Relaxed crystal structures

MnCrO2(OH)2 (P1), relaxed in r2SCAN+U:
{"group": "P1", "cell": {"a": 3.011, "b": 4.367, "c": 4.9, "alpha": 89.33, "beta": 86.88, "gamma": 87.39}, "sites": [["Mn", "1a", 0, 0, 0], ["Cr", "1a", 0.5002, 0.5369, 0.4994], ["O", "1a", 0.0058, 0.2614, 0.6443], ["O", "1a", 0.4696, 0.7542, 0.8456], ["O", "1a", 0.537, 0.2865, 0.1523], ["O", "1a", 0.9995, 0.7808, 0.3529], ["H", "1a", 0.0115, 0.0744, 0.5199], ["H", "1a", 0.5147, 0.4698, 0.021]]}

MnCrO2(OH)2 (P21/c), relaxed in r2SCAN+U:
{"group": "P2_1/c", "cell": {"a": 6.069, "b": 4.338, "c": 5.858, "beta": 123.92}, "sites": [["Mn", "2a", 0, 0, 0], ["Cr", "2b", 0.5, 0, 0], ["O", "4e", 0.811, 0.279, 0.1508], ["O", "4e", 0.3203, 0.2514, 0.1436], ["H", "4e", 0.7481, 0.4725, 0.0224]]}

MnCrO2(OH)2 (Pc), relaxed in r2SCAN+U:
{"group": "Pc", "cell": {"a": 5.87, "b": 6.104, "c": 5.052, "beta": 125.15}, "sites": [["Mn", "2a", 0, 0.8584, 0], ["Cr", "2a", 0.4994, 0.8702, -0.0009], ["O", "2a", 0.7462, 0.0778, -0.0285], ["O", "2a", 0.2459, 0.6469, 0.9953], ["O", "2a", 0.2516, 0.078, 0.0243], ["O", "2a", 0.7403, 0.6471, 0.9771], ["H", "2a", 0.8289, 0.5461, 0.1583], ["H", "2a", 0.3345, 0.5463, 0.177]]}

MnCrO2(OH)2 (Pc), relaxed in r2SCAN+U:
{"group": "Pc", "cell": {"a": 6.135, "b": 4.346, "c": 5.814, "beta": 123.75}, "sites": [["Mn", "2a", 0, 0.7297, 0], ["Cr", "2a", 0.501, 0.7332, 0.0008], ["O", "2a", 0.8149, 0.0174, 0.1609], ["O", "2a", 0.183, 0.4863, 0.8387], ["O", "2a", 0.3262, 0.0066, 0.1446], ["O", "2a", 0.6723, 0.4916, 0.8567], ["H", "2a", 0.7509, 0.2014, 0.0283], ["H", "2a", 0.264, 0.193, 0.0162]]}

LiNi2MnO4 (C2/c), relaxed in r2SCAN+U:
{"group": "C2/c", "cell": {"a": 8.201, "b": 8.09, "c": 5.993, "beta": 132.98}, "sites": [["Ni", "4a", 0, 0, 0], ["Ni", "4c", 0.25, 0.25, 0], ["Mn", "4d", 0.25, 0.25, 0.5], ["Li", "4b", 0, 0.5, 0], ["O", "8f", 0.0256, 0.2525, 0.5312], ["O", "8f", 0.2598, 0.4892, 0.5189]]}
